Relaxed point defects in LiMg2GaTe4 (I-4)

Each is one defect in a periodic cell, named by the atoms that it adds and removes. Nearby atoms may have rearranged, and its site needn't be the most stable one. Unless it was free, the lattice is the bulk crystal's, which may come from another functional.

Li in place of one Te atom (Ga6Li7Mg12Te23, charge +3), relaxed in r2SCAN+rVV10:
48
Lattice="3.1503 -9.4509 -6.3097 3.1503 9.4509 -6.3097 9.4509 -3.1503 6.3097" pbc="T T T"
Ga 6.26 -3.256 -9.532
Li 6.527 0.05 -9.533
Ga 5.924 3.716 -9.062
Mg 10.259 -0.939 -8.609
Te 4.691 -4.651 -7.987
Te 4.814 1.633 -8.043
Te 7.707 -1.724 -7.859
Mg 6.639 -6.046 -6.713
Li 3.261 -3.016 -6.413
Li 9.339 -3.233 -6.162
Mg 6.36 0.111 -6.165
Te 4.638 -1.466 -4.766
Te 10.871 -1.438 -4.827
Te 4.641 4.785 -4.771
Te 14.31 -4.708 -4.72
Te 8.052 1.663 -4.716
Te 7.845 -4.861 -4.607
Mg 12.408 -3.161 -3.286
Ga 9.475 -6.391 -3.204
Mg 6.287 -3.023 -3.175
Ga 3.17 0.079 -3.249
Ga 9.468 0.091 -3.178
Mg 6.363 3.24 -3.182
Te 10.975 -11.007 -1.69
Te 10.959 -4.864 -1.661
Te 1.731 -1.44 -1.664
Te 7.975 -1.418 -1.654
Te 4.784 1.451 -1.696
Te 11.039 1.552 -1.652
Te 7.924 5.04 -1.662
Te 7.934 -7.829 -1.617
Te 4.731 -4.737 -1.51
Li 12.37 6.059 -0.436
Li 6.379 -6.326 -0.051
Mg 9.498 -3.114 -0.098
Li 12.602 0.021 -0.058
Li 6.399 0.06 -0.061
Mg 9.447 3.26 -0.148
Mg 9.529 -9.367 0.048
Mg 3.165 -3.032 0.078
Te 11.211 -7.763 1.535
Te 7.822 -4.645 1.485
Te 11.162 -1.594 1.499
Te 4.914 -1.521 1.54
Te 7.829 1.714 1.47
Ga 6.401 -3.108 3
Mg 9.442 0.007 2.97
Mg 9.452 -6.174 3.108

Li in place of one Te atom (Ga6Li7Mg12Te23, charge -1), relaxed in r2SCAN+rVV10:
48
Lattice="3.1503 -9.4509 -6.3097 3.1503 9.4509 -6.3097 9.4509 -3.1503 6.3097" pbc="T T T"
Ga 6.329 -3.15 -9.39
Li 6.221 0.273 -9.412
Te 7.892 -1.395 -8.11
Te 4.903 -4.706 -7.768
Te 4.569 1.607 -7.776
Li 9.301 -3.088 -6.356
Li 3.503 -9.223 -6.254
Mg 6.224 0.005 -6.245
Mg 6.134 -6.846 -6.097
Te 7.851 -4.885 -4.82
Te 10.872 -1.502 -4.767
Te 7.998 1.558 -4.757
Te 14.335 -4.667 -4.702
Te 4.619 -1.621 -4.708
Te 4.646 4.854 -4.728
Mg 6.179 -8.992 -3.818
Ga 3.442 -6.625 -3.31
Ga 9.378 -6.286 -3.202
Ga 3.227 -0.015 -3.158
Ga 9.445 0.03 -3.171
Mg 6.336 3.208 -3.217
Mg 6.296 -3.243 -3.126
Mg 12.462 -3.124 -3.127
Te 7.81 -7.813 -1.756
Te 4.774 1.495 -1.678
Te 10.92 -4.857 -1.618
Te 4.658 -4.827 -1.573
Te 1.664 -1.471 -1.605
Te 7.948 -1.495 -1.636
Te 10.984 1.529 -1.622
Te 7.907 4.905 -1.599
Te 11.039 -11.092 -1.515
Mg 9.399 -9.368 -0.055
Li 6.355 -6.244 -0.054
Li 12.55 -6.371 -0.035
Mg 3.26 -3.088 0.006
Mg 9.472 -3.129 0.019
Li 6.38 0.028 -0.023
Mg 9.462 3.231 -0.037
Li 12.52 0.049 0.085
Te 11.162 -8.027 1.572
Te 7.825 -4.673 1.636
Te 4.905 -1.56 1.625
Te 7.857 1.677 1.614
Te 11.112 -1.619 1.675
Mg 9.572 -6.348 3.095
Ga 6.366 -3.096 3.18
Mg 9.496 0.059 3.24

Li in place of one Te atom (Ga6Li7Mg12Te23, charge -3), relaxed in r2SCAN+rVV10:
48
Lattice="3.1503 -9.4509 -6.3097 3.1503 9.4509 -6.3097 9.4509 -3.1503 6.3097" pbc="T T T"
Li 6.353 0.287 -9.505
Ga 5.828 -3.199 -9.209
Te 7.934 -1.36 -8.099
Te 4.694 1.64 -7.868
Te 4.511 -5.597 -7.076
Li 9.342 -2.996 -6.414
Li 3.176 -3.38 -6.264
Mg 6.313 0.025 -6.32
Li 3.184 3.168 -6.264
Li 3.586 -8.525 -6.218
Mg 6.369 -7.117 -5.723
Te 14.353 -4.303 -4.986
Te 8.014 -4.881 -4.813
Te 4.696 -1.613 -4.734
Te 10.883 -1.43 -4.743
Te 7.975 1.597 -4.719
Te 4.567 4.886 -4.736
Ga 3.257 -6.551 -3.831
Mg 6.304 -9.182 -3.644
Mg 6.188 3.232 -3.291
Ga 9.523 -6.258 -3.154
Mg 6.354 -3.285 -3.177
Mg 12.583 -3.07 -3.23
Ga 9.368 6.311 -3.219
Ga 3.263 -0.06 -3.123
Ga 9.446 0.081 -3.148
Mg 12.539 3.295 -3.015
Te 4.61 -4.94 -1.835
Te 10.855 -11.09 -1.686
Te 7.924 -7.758 -1.724
Te 4.837 1.439 -1.651
Te 7.815 4.852 -1.661
Te 11.134 -4.854 -1.615
Te 8.014 -1.555 -1.628
Te 1.629 -1.321 -1.489
Te 10.924 1.546 -1.503
Li 6.276 -6.259 -0.142
Mg 3.16 -3.281 -0.133
Mg 9.44 -9.317 -0.038
Mg 9.563 -3.213 0.014
Li 6.48 0.004 0.016
Mg 9.497 3.416 0.017
Te 4.849 -1.677 1.446
Te 7.757 -4.676 1.571
Te 10.877 -7.743 1.672
Te 11.179 -1.665 1.651
Te 8 1.705 1.654
Mg 9.53 -0.063 3.272

Li in place of one Te atom (Ga6Li7Mg12Te23, charge -2, atomic moments summing to 0.3 μB), relaxed in r2SCAN+rVV10:
48
Lattice="3.1503 -9.4509 -6.3097 3.1503 9.4509 -6.3097 9.4509 -3.1503 6.3097" pbc="T T T"
Li 6.328 0.233 -9.528
Ga 5.766 -3.186 -9.244
Te 7.905 -1.374 -8.1
Te 4.718 1.663 -7.905
Te 4.515 -5.631 -7.129
Li 9.322 -3.012 -6.419
Mg 6.233 6.2 -6.412
Li 3.427 -8.493 -6.33
Li 3.184 -3.419 -6.259
Mg 6.309 0.049 -6.312
Li 3.199 3.184 -6.281
Mg 6.444 -7.002 -5.837
Te 14.334 -4.273 -5.025
Te 8.006 -4.878 -4.779
Te 10.846 -1.444 -4.752
Te 4.685 -1.614 -4.749
Te 7.957 1.608 -4.702
Te 4.532 4.888 -4.704
Ga 3.364 -6.571 -3.658
Mg 6.45 -9.314 -3.443
Mg 6.168 3.237 -3.268
Ga 9.572 -6.243 -3.161
Mg 6.333 -3.253 -3.161
Mg 12.571 -3.059 -3.247
Ga 9.361 6.292 -3.234
Ga 3.25 -0.07 -3.137
Ga 9.433 0.081 -3.148
Mg 12.579 3.241 -3.021
Te 10.796 -11.033 -1.751
Te 4.601 -4.88 -1.761
Te 7.927 -7.688 -1.707
Te 7.802 4.867 -1.668
Te 11.161 -4.86 -1.603
Te 8.019 -1.562 -1.626
Te 4.849 1.387 -1.627
Te 1.603 -1.292 -1.493
Te 10.924 1.535 -1.514
Li 6.257 -6.228 -0.094
Mg 9.405 -9.333 -0.021
Mg 9.569 -3.215 0.009
Li 6.534 0.002 0.024
Mg 9.503 3.423 -0.022
Te 4.859 -1.669 1.405
Te 7.786 -4.688 1.59
Te 11.211 -1.668 1.619
Te 8.015 1.725 1.638
Te 10.953 -7.868 1.714
Mg 9.542 -0.08 3.21

Mg in place of one Te atom (Ga6Li6Mg13Te23, charge +2), relaxed in r2SCAN+rVV10:
48
Lattice="3.1503 -9.4509 -6.3097 3.1503 9.4509 -6.3097 9.4509 -3.1503 6.3097" pbc="T T T"
Mg 6.661 0.442 -9.77
Ga 6.317 -3.224 -9.483
Mg 10.627 -1.097 -8.537
Te 7.8 -1.491 -8.045
Te 4.791 1.714 -8.01
Te 4.689 -4.532 -7.908
Mg 6.371 -6.157 -6.48
Mg 6.315 6.229 -6.354
Li 9.299 -3.121 -6.19
Mg 6.213 0.133 -6.213
Te 10.885 -1.38 -4.817
Te 14.325 -4.644 -4.656
Te 4.64 -1.487 -4.676
Te 7.964 1.663 -4.716
Te 4.597 4.755 -4.747
Te 7.84 -4.793 -4.645
Ga 3.628 -6.372 -3.534
Ga 9.423 -6.331 -3.187
Mg 12.456 -3.029 -3.15
Ga 3.161 0.064 -3.183
Ga 9.431 0.132 -3.182
Mg 6.287 3.22 -3.125
Mg 6.282 -3.065 -3.049
Te 10.808 -10.954 -1.716
Te 7.844 -7.82 -1.686
Te 10.916 -4.788 -1.675
Te 7.907 5.057 -1.669
Te 4.717 -4.84 -1.621
Te 7.971 -1.375 -1.611
Te 4.682 1.505 -1.583
Te 10.989 1.595 -1.616
Te 1.721 -1.397 -1.535
Li 11.991 5.792 -0.761
Li 12.548 -0.012 -0.06
Mg 9.404 3.289 -0.09
Li 6.351 -6.264 -0.036
Li 12.576 -6.108 -0.028
Mg 9.472 -3.091 -0.038
Li 6.364 0.078 -0.022
Mg 9.5 -9.172 0.097
Te 4.892 -1.658 1.454
Te 7.814 1.736 1.53
Te 11.337 -7.863 1.584
Te 7.965 -4.77 1.581
Te 11.119 -1.582 1.602
Ga 6.421 -3.192 2.905
Mg 9.436 0.069 3.079
Mg 9.681 -6.338 3.194

Mg in place of one Te atom (Ga6Li6Mg13Te23, charge +4), relaxed in r2SCAN+rVV10:
48
Lattice="3.1503 -9.4509 -6.3097 3.1503 9.4509 -6.3097 9.4509 -3.1503 6.3097" pbc="T T T"
Mg 6.516 -0.047 -9.605
Ga 6.254 -3.418 -9.486
Mg 10.463 -1.102 -8.363
Te 4.898 1.662 -8.163
Te 4.685 -4.742 -7.925
Te 7.716 -1.745 -7.868
Mg 6.635 -6.15 -6.648
Li 3.311 -2.972 -6.468
Li 9.381 -3.313 -6.082
Mg 6.343 0.123 -6.116
Te 10.879 -1.398 -4.887
Te 4.632 -1.463 -4.752
Te 4.66 4.774 -4.795
Te 14.26 -4.817 -4.671
Te 8.056 1.702 -4.741
Te 7.811 -4.883 -4.578
Mg 12.326 -3.163 -3.31
Ga 9.453 -6.408 -3.186
Mg 6.303 -2.994 -3.158
Ga 3.171 0.093 -3.236
Ga 9.459 0.12 -3.215
Mg 6.353 3.236 -3.182
Ga 2.847 -5.595 -2.777
Te 10.937 -10.984 -1.681
Te 10.946 -4.864 -1.66
Te 8.007 -1.388 -1.669
Te 4.818 1.43 -1.697
Te 11.063 1.574 -1.708
Te 7.92 5.073 -1.694
Te 7.91 -7.846 -1.612
Te 1.711 -1.387 -1.633
Te 4.757 -4.66 -1.439
Li 12.096 5.833 -0.619
Mg 9.364 3.191 -0.238
Li 6.415 -6.306 -0.051
Mg 9.517 -3.082 -0.11
Li 12.578 0.049 -0.073
Li 6.415 0.043 -0.033
Mg 9.571 -9.277 0.068
Mg 3.159 -2.951 0.115
Te 11.251 -7.669 1.519
Te 7.819 -4.589 1.467
Te 11.19 -1.584 1.49
Te 7.837 1.714 1.495
Te 4.841 -1.414 1.61
Ga 6.383 -3.045 2.939
Mg 9.442 -0.024 2.965
Mg 9.469 -6.113 3.081

Mg in place of one Te atom (Ga6Li6Mg13Te23, charge -2), relaxed in r2SCAN+rVV10:
48
Lattice="3.1503 -9.4509 -6.3097 3.1503 9.4509 -6.3097 9.4509 -3.1503 6.3097" pbc="T T T"
Mg 6.815 0.552 -9.845
Ga 5.759 -3.22 -9.2
Te 7.904 -1.448 -8.041
Te 4.864 1.655 -7.981
Te 4.637 -5.444 -7.14
Li 3.168 -3.311 -6.344
Li 9.262 -3.149 -6.333
Mg 6.342 0.029 -6.279
Li 3.288 3.126 -6.285
Mg 6.238 6.166 -6.341
Mg 5.944 -7.254 -5.483
Te 14.387 -4.21 -5.011
Te 7.861 -5.035 -4.782
Te 4.696 -1.601 -4.738
Te 10.825 -1.472 -4.749
Te 7.929 1.618 -4.633
Te 4.546 4.838 -4.637
Ga 3.332 -6.197 -3.866
Mg 6.558 -9.432 -3.403
Ga 9.536 -6.233 -3.166
Mg 6.358 -3.255 -3.164
Mg 12.606 -3.013 -3.238
Ga 3.3 -0.054 -3.108
Ga 9.435 0.071 -3.133
Mg 6.124 3.184 -3.119
Mg 12.509 3.248 -3.051
Te 10.821 -10.984 -1.791
Te 7.939 -7.712 -1.674
Te 4.603 -4.834 -1.748
Te 11.124 -4.783 -1.649
Te 8.007 -1.543 -1.615
Te 1.645 -1.428 -1.571
Te 7.857 4.87 -1.63
Te 4.69 1.431 -1.462
Te 10.973 1.494 -1.5
Li 0.195 0.518 -0.365
Li 6.222 -6.255 -0.094
Mg 9.379 -9.381 -0.023
Mg 9.57 -3.178 0.034
Li 6.535 0.062 0.024
Mg 9.57 3.409 -0.017
Te 4.921 -1.703 1.385
Te 10.842 -7.694 1.55
Te 7.762 -4.686 1.563
Te 11.224 -1.658 1.659
Te 8.056 1.765 1.66
Ga 6.24 -3.165 3.071
Mg 9.608 0.011 3.261

Mg in place of one Te atom (Ga6Li6Mg13Te23, charge +3, atomic moments summing to 0.4 μB), relaxed in r2SCAN+rVV10:
48
Lattice="3.1503 -9.4509 -6.3097 3.1503 9.4509 -6.3097 9.4509 -3.1503 6.3097" pbc="T T T"
Mg 6.513 0.408 -9.558
Ga 6.301 -3.187 -9.497
Ga 6.282 3.235 -9.373
Mg 10.551 -1.138 -8.551
Te 4.704 -4.576 -7.984
Te 7.762 -1.506 -7.976
Te 4.631 1.657 -7.852
Mg 6.57 -6.079 -6.695
Li 9.313 -3.158 -6.145
Mg 6.245 0.089 -6.092
Te 10.886 -1.388 -4.827
Te 7.842 -4.847 -4.652
Te 14.34 -4.586 -4.677
Te 4.612 -1.566 -4.706
Te 8.002 1.665 -4.723
Te 4.631 4.824 -4.735
Ga 9.442 -6.399 -3.227
Mg 12.358 -3.102 -3.197
Ga 3.175 0.034 -3.225
Ga 9.423 0.104 -3.183
Mg 6.33 3.242 -3.161
Mg 6.267 -3.123 -3.099
Te 10.899 -10.97 -1.754
Te 7.867 -7.872 -1.711
Te 10.919 -4.882 -1.672
Te 7.964 -1.436 -1.656
Te 4.767 1.445 -1.675
Te 7.902 5.121 -1.706
Te 1.721 -1.438 -1.613
Te 10.963 1.601 -1.644
Te 4.714 -4.863 -1.529
Mg 9.423 3.365 -0.162
Li 6.403 -6.347 -0.052
Li 12.614 -6.205 -0.071
Mg 9.492 -3.122 -0.092
Li 6.431 0.075 -0.052
Mg 9.518 -9.258 0.031
Mg 3.181 -3.124 0.001
Li 12.475 0.159 0.04
Te 7.923 -4.748 1.506
Te 4.937 -1.587 1.455
Te 11.156 -1.624 1.535
Te 7.869 1.763 1.456
Te 11.273 -7.879 1.588
Ga 6.455 -3.157 2.888
Mg 9.463 0.044 2.975
Mg 9.566 -6.282 3.157
Li 9.205 -3.304 5.826

Mg in place of one Te atom (Ga6Li6Mg13Te23, charge +1, atomic moments summing to 0.5 μB), relaxed in r2SCAN+rVV10:
48
Lattice="3.1503 -9.4509 -6.3097 3.1503 9.4509 -6.3097 9.4509 -3.1503 6.3097" pbc="T T T"
Mg 6.646 0.38 -9.718
Ga 6.24 -3.228 -9.426
Mg 10.651 -0.894 -8.71
Te 7.932 -1.42 -8.032
Te 4.855 1.727 -7.991
Te 4.67 -4.739 -7.77
Mg 6.244 6.143 -6.397
Mg 6.215 -6.379 -6.262
Li 9.344 -3.08 -6.258
Mg 6.309 0.118 -6.219
Te 14.289 -4.495 -4.769
Te 10.887 -1.357 -4.794
Te 7.894 -4.799 -4.739
Te 4.654 -1.492 -4.718
Te 7.957 1.673 -4.65
Te 4.592 4.703 -4.737
Ga 3.606 -6.392 -3.618
Ga 9.493 -6.249 -3.218
Mg 12.509 -2.968 -3.186
Ga 3.178 0.014 -3.158
Ga 9.436 0.12 -3.156
Mg 6.32 -3.097 -3.13
Mg 6.209 3.189 -3.093
Te 10.682 -10.92 -1.817
Te 7.88 -7.693 -1.711
Te 4.711 -4.84 -1.711
Te 11.005 -4.75 -1.685
Te 7.872 4.987 -1.681
Te 7.971 -1.423 -1.618
Te 10.988 1.537 -1.556
Te 1.662 -1.42 -1.545
Te 4.649 1.459 -1.522
Mg 9.46 3.345 -0.106
Li 6.277 -6.26 -0.047
Li 12.573 -6.204 -0.028
Mg 9.488 -3.127 -0.038
Li 12.575 -0.06 -0.018
Li 6.4 0.056 -0.002
Mg 9.459 -9.147 0.078
Te 4.878 -1.735 1.359
Te 7.865 1.765 1.515
Te 11.256 -7.854 1.628
Te 7.924 -4.795 1.553
Te 11.113 -1.629 1.629
Ga 6.334 -3.267 2.895
Mg 9.439 0.062 3.093
Mg 9.574 -6.337 3.231
Li 9.117 -3.153 5.787

Mg in place of one Te atom (Ga6Li6Mg13Te23, charge -1, atomic moments summing to 0.4 μB), relaxed in r2SCAN+rVV10:
48
Lattice="3.1503 -9.4509 -6.3097 3.1503 9.4509 -6.3097 9.4509 -3.1503 6.3097" pbc="T T T"
Mg 6.633 0.411 -9.75
Ga 5.745 -3.209 -9.21
Te 7.921 -1.376 -8.046
Te 4.804 1.684 -7.943
Te 4.658 -5.403 -7.279
Li 3.19 -3.337 -6.336
Li 9.29 -3.123 -6.341
Mg 6.178 6.161 -6.334
Mg 6.33 0.078 -6.237
Li 3.224 3.153 -6.24
Mg 6.11 -7.064 -5.676
Te 14.321 -4.158 -5.052
Te 7.893 -4.97 -4.772
Te 10.801 -1.438 -4.762
Te 4.687 -1.595 -4.744
Te 7.914 1.647 -4.6
Te 4.511 4.841 -4.611
Ga 3.42 -6.333 -3.621
Mg 6.677 -9.479 -3.294
Ga 9.569 -6.217 -3.181
Mg 6.357 -3.213 -3.162
Mg 12.546 -2.993 -3.243
Ga 3.267 -0.072 -3.113
Ga 9.425 0.085 -3.124
Mg 6.108 3.207 -3.095
Mg 12.579 3.174 -3.086
Te 10.785 -10.967 -1.858
Te 7.966 -7.664 -1.662
Te 4.626 -4.82 -1.709
Te 11.144 -4.804 -1.634
Te 8.009 -1.537 -1.606
Te 1.615 -1.424 -1.562
Te 7.845 4.889 -1.634
Te 4.705 1.389 -1.471
Te 10.98 1.499 -1.513
Li 6.214 -6.278 -0.064
Mg 9.557 3.401 -0.055
Mg 9.405 -9.393 -0.025
Mg 9.558 -3.201 0.017
Li 6.538 0.046 0.028
Te 4.901 -1.726 1.355
Te 11.001 -7.866 1.615
Te 7.792 -4.731 1.559
Te 11.218 -1.689 1.637
Te 8.034 1.774 1.619
Ga 6.242 -3.203 3.04
Mg 9.578 -0.013 3.18
Li 9.586 -2.58 5.898

Ga in place of one Te atom (Ga7Li6Mg12Te23, charge +1), relaxed in r2SCAN+rVV10:
48
Lattice="3.1503 -9.4509 -6.3097 3.1503 9.4509 -6.3097 9.4509 -3.1503 6.3097" pbc="T T T"
Ga 6.308 -3.015 -9.54
Mg 9.9 -0.424 -9.108
Ga 6.413 2.734 -9.089
Te 4.724 -4.452 -8.044
Te 7.781 -1.6 -7.886
Te 4.581 1.619 -7.649
Mg 6.241 -6.276 -6.696
Mg 12.604 0.038 -6.264
Li 9.314 -3.196 -6.244
Mg 6.252 -0.013 -6.184
Li 9.505 3.135 -6.211
Mg 6.361 6.268 -6.245
Ga 4.092 -6.841 -5.057
Te 7.764 -4.935 -4.761
Te 14.341 -4.556 -4.741
Te 4.596 -1.657 -4.73
Te 10.873 -1.513 -4.737
Te 7.974 1.539 -4.681
Te 4.628 4.832 -4.667
Ga 9.429 -6.319 -3.256
Ga 3.187 -0.051 -3.233
Mg 6.229 -3.253 -3.108
Mg 12.555 -3.086 -3.143
Ga 9.431 -0.002 -3.135
Mg 6.341 3.2 -3.142
Te 10.907 -4.816 -1.696
Te 4.711 1.423 -1.677
Te 11.013 -11.02 -1.614
Te 7.937 -7.743 -1.599
Te 1.75 -1.551 -1.62
Te 7.897 -1.524 -1.635
Te 10.98 1.488 -1.595
Te 7.935 4.912 -1.576
Te 4.69 -4.906 -1.455
Li 12.467 -6.297 -0.06
Li 6.368 0.034 -0.054
Mg 9.435 -3.166 -0.021
Mg 9.526 3.267 -0.012
Li 12.508 0.099 0.135
Te 7.811 1.683 1.505
Te 11.309 -8.11 1.613
Te 5.001 -1.672 1.555
Te 11.104 -1.661 1.612
Te 7.906 -4.758 1.667
Mg 9.468 0.065 3.078
Mg 9.603 -6.433 3.171
Ga 6.428 -3.205 3.173
Li 9.403 -3.306 5.968

Ga in place of one Te atom (Ga7Li6Mg12Te23, charge +3), relaxed in r2SCAN+rVV10:
48
Lattice="3.1503 -9.4509 -6.3097 3.1503 9.4509 -6.3097 9.4509 -3.1503 6.3097" pbc="T T T"
Ga 6.25 -3.018 -9.622
Ga 8.218 1.176 -9.287
Ga 6.028 3.312 -9.061
Mg 10.633 -1.424 -8.352
Te 4.693 -4.478 -8.079
Te 7.794 -1.459 -8.029
Te 4.629 1.552 -7.854
Mg 6.545 -6.022 -6.859
Li 9.184 -3.238 -6.18
Mg 6.258 0.015 -6.151
Mg 12.619 0.073 -6.201
Te 14.31 -4.55 -4.816
Te 4.529 -1.561 -4.759
Te 10.813 -1.499 -4.83
Te 7.975 1.629 -4.758
Te 4.579 4.86 -4.759
Te 7.686 -4.91 -4.664
Ga 9.367 -6.404 -3.297
Mg 12.432 -3.201 -3.257
Ga 3.102 0.049 -3.266
Ga 9.38 0.066 -3.2
Mg 6.292 3.248 -3.239
Mg 6.164 -3.11 -3.147
Te 7.779 -7.971 -1.76
Te 10.886 -10.994 -1.727
Te 10.847 -4.927 -1.709
Te 7.887 -1.47 -1.692
Te 4.735 1.442 -1.741
Te 10.931 1.531 -1.657
Te 7.912 5.03 -1.705
Te 1.662 -1.401 -1.619
Te 4.673 -4.835 -1.457
Li 12.555 -6.257 -0.094
Mg 9.47 -3.108 -0.135
Li 6.325 0.022 -0.083
Mg 9.478 3.321 -0.083
Li 6.414 -6.368 -0.02
Li 12.517 0.088 -0.01
Mg 3.134 -3.039 0.053
Te 7.759 1.721 1.404
Te 7.943 -4.759 1.488
Te 11.08 -1.586 1.521
Te 11.263 -7.967 1.627
Te 4.912 -1.587 1.553
Ga 6.462 -3.212 2.899
Mg 9.393 0.091 2.974
Mg 9.526 -6.299 3.188
Li 9.407 -3.045 6.074

Ga in place of one Te atom (Ga7Li6Mg12Te23, charge -1), relaxed in r2SCAN+rVV10:
48
Lattice="3.1503 -9.4509 -6.3097 3.1503 9.4509 -6.3097 9.4509 -3.1503 6.3097" pbc="T T T"
Ga 6.314 -3.048 -9.515
Mg 9.52 0.058 -9.266
Te 4.668 -4.504 -8.072
Te 4.851 1.705 -7.96
Te 7.859 -1.753 -7.83
Mg 5.794 -6.668 -6.808
Mg 6.274 -0.008 -6.354
Li 3.221 3.131 -6.348
Li 3.574 -9.073 -6.234
Li 9.154 -3.482 -6.118
Mg 12.717 -0.053 -6.124
Te 14.441 -4.56 -4.807
Te 4.596 -1.605 -4.81
Te 10.833 -1.614 -4.738
Te 7.987 1.514 -4.744
Te 4.632 4.857 -4.745
Te 7.4 -5.328 -4.62
Ga 5.193 -7.58 -4.442
Ga 3.196 -0.031 -3.257
Ga 3.481 -6.312 -3.209
Mg 12.648 -3.092 -3.164
Ga 9.433 -0.018 -3.162
Mg 6.359 3.228 -3.239
Ga 9.341 -6.389 -3.124
Mg 6.178 -3.238 -3.134
Mg 12.635 3.154 -3.079
Te 4.727 1.495 -1.765
Te 10.91 -4.784 -1.714
Te 7.868 -1.524 -1.659
Te 1.665 -1.38 -1.59
Te 10.957 1.455 -1.57
Te 7.923 4.853 -1.551
Te 11.098 -11.072 -1.534
Te 4.653 -4.7 -1.37
Te 8.053 -7.809 -1.348
Li 6.264 0.011 -0.052
Li 12.427 -6.34 -0.049
Li 6.332 -6.246 0.038
Mg 9.415 -3.165 -0.019
Mg 9.538 3.247 0.028
Mg 3.193 -2.954 0.119
Te 11.123 -1.62 1.546
Te 7.738 1.702 1.509
Te 11.153 -7.905 1.743
Te 7.803 -4.663 1.692
Te 4.911 -1.521 1.76
Mg 9.392 0.047 3.038
Ga 6.365 -3.102 3.249

Ga in place of one Te atom (Ga7Li6Mg12Te23, charge -3), relaxed in r2SCAN+rVV10:
48
Lattice="3.1503 -9.4509 -6.3097 3.1503 9.4509 -6.3097 9.4509 -3.1503 6.3097" pbc="T T T"
Ga 6.272 -3.089 -9.468
Te 7.861 -1.582 -8
Te 4.688 1.716 -7.95
Te 4.944 -4.552 -7.793
Li 9.406 -3.184 -6.39
Mg 6.26 0.046 -6.424
Mg 6.369 -6.363 -6.251
Li 3.132 -3.201 -6.242
Li 3.609 8.966 -5.917
Ga 4.43 -7.601 -5.111
Te 10.899 -1.526 -4.775
Te 7.976 1.543 -4.791
Te 4.577 4.809 -4.768
Te 8.067 -4.802 -4.657
Te 14.154 -4.828 -4.738
Te 4.688 -1.53 -4.724
Mg 5.888 -9.381 -3.725
Ga 3.162 -6.362 -3.496
Mg 12.567 -3.125 -3.165
Ga 3.201 -0.005 -3.154
Ga 9.422 0.003 -3.209
Mg 6.342 3.247 -3.225
Mg 12.352 3.316 -3.235
Ga 9.45 -6.406 -3.083
Mg 6.297 -3.23 -3.12
Te 7.85 -8.008 -1.768
Te 4.664 -4.941 -1.686
Te 1.645 -1.567 -1.723
Te 4.77 1.516 -1.688
Te 10.994 -4.852 -1.579
Te 7.945 -1.494 -1.609
Te 10.904 1.493 -1.61
Te 7.9 4.784 -1.577
Te 11.78 -10.999 -0.696
Li 6.429 -6.333 -0.1
Mg 3.188 -3.233 -0.13
Mg 9.556 -9.446 -0.006
Li 6.269 -0.02 0.023
Li 12.532 -0.014 -0.004
Mg 9.276 3.059 0.029
Mg 9.425 -3.218 0.056
Te 4.634 -1.585 1.435
Te 7.593 -4.52 1.586
Te 10.898 -7.732 1.657
Te 11.09 -1.628 1.668
Te 7.851 1.431 1.798
Ga 6.417 -2.585 3.46
Mg 9.605 -0.062 3.498

Ga in place of one Te atom (Ga7Li6Mg12Te23, charge +2, atomic moments summing to 0.5 μB), relaxed in r2SCAN+rVV10:
48
Lattice="3.1503 -9.4509 -6.3097 3.1503 9.4509 -6.3097 9.4509 -3.1503 6.3097" pbc="T T T"
Ga 6.268 -2.996 -9.594
Ga 6.404 2.928 -9.22
Mg 10.652 -1.36 -8.313
Te 7.786 -1.347 -8.098
Te 4.698 -4.453 -8.04
Te 4.562 1.63 -7.839
Mg 6.499 -6.054 -6.793
Li 9.125 -3.153 -6.225
Mg 6.166 0.06 -6.231
Te 10.816 -1.47 -4.856
Te 14.282 -4.562 -4.8
Te 7.928 1.608 -4.767
Te 7.705 -4.876 -4.666
Te 4.54 -1.568 -4.739
Te 4.561 4.865 -4.745
Ga 5.232 -8.379 -3.473
Ga 9.357 -6.388 -3.269
Mg 12.462 -3.141 -3.218
Ga 3.103 0.029 -3.25
Ga 9.36 0.068 -3.216
Mg 6.281 3.249 -3.236
Mg 6.141 -3.14 -3.086
Te 7.728 -7.91 -1.754
Te 10.857 -10.971 -1.713
Te 10.864 -4.905 -1.71
Te 7.898 -1.477 -1.678
Te 4.722 1.449 -1.718
Te 10.896 1.549 -1.668
Te 7.883 5.044 -1.693
Te 1.638 -1.394 -1.598
Te 4.65 -4.811 -1.436
Mg 9.465 -3.126 -0.103
Li 6.323 0.011 -0.07
Mg 9.446 3.33 -0.081
Li 6.356 -6.303 0.001
Li 12.49 -6.295 -0.021
Mg 3.128 -3.052 0.045
Li 12.48 0.113 -0.007
Mg 9.477 -9.28 0.121
Te 7.751 1.72 1.428
Te 7.975 -4.795 1.545
Te 4.904 -1.598 1.584
Te 11.072 -1.584 1.553
Te 11.351 -8.08 1.689
Ga 6.465 -3.223 2.915
Mg 9.399 0.107 3.011
Mg 9.623 -6.4 3.189
Li 9.365 -3.045 6.087
